Relaxed crystal structures

Hg2MnF6 (P42/mnm), relaxed in r2SCAN+U:
{"group": "P4_2/mnm", "cell": {"a": 5.09, "c": 10.702}, "sites": [["Mn", "2a", 0, 0, 0], ["Hg", "4e", 0, 0, 0.3341], ["F", "4f", 0.2903, 0.2903, 0], ["F", "8j", 0.313, 0.313, 0.3457]]}

Ag2MnF6 (P42/mnm), relaxed in r2SCAN+U:
{"group": "P4_2/mnm", "cell": {"a": 5.097, "c": 10.117}, "sites": [["Mn", "2a", 0, 0, 0], ["Ag", "4e", 0, 0, 0.3409], ["F", "4f", 0.2529, 0.2529, 0], ["F", "8j", 0.3241, 0.3241, 0.369]]}

Hg2MnF6 (I4/m), relaxed in r2SCAN+U:
{"group": "I4/m", "cell": {"a": 6.026, "c": 10.501}, "sites": [["Mn", "2a", 0, 0, 0], ["Hg", "4e", 0, 0, 0.3803], ["F", "4e", 0, 0, 0.1771], ["F", "8h", 0.2508, 0.162, 0]]}

Ag3MnF6 (C2/m), relaxed in r2SCAN+U:
{"group": "C2/m", "cell": {"a": 7.395, "b": 8.587, "c": 5.089, "beta": 98.6}, "sites": [["Mn", "2a", 0, 0, 0], ["Ag", "2d", 0, 0.5, 0.5], ["Ag", "4f", 0.25, 0.25, 0.5], ["F", "4i", 0.2702, 0, 0.2095], ["F", "8j", 0.9426, 0.1563, 0.2283]]}

MnAuF5 (Cm), relaxed in r2SCAN+U:
{"group": "Cm", "cell": {"a": 10.482, "b": 5.57, "c": 5.058, "beta": 122.98}, "sites": [["Mn", "2a", 0.0445, 0, 0.094], ["Au", "2a", -0.0048, 0.5, 0.5054], ["F", "2a", 0.2401, 0, 0.4695], ["F", "4b", 0.9276, 0.25, 0.1813], ["F", "4b", 0.0667, 0.2519, 0.8321]]}
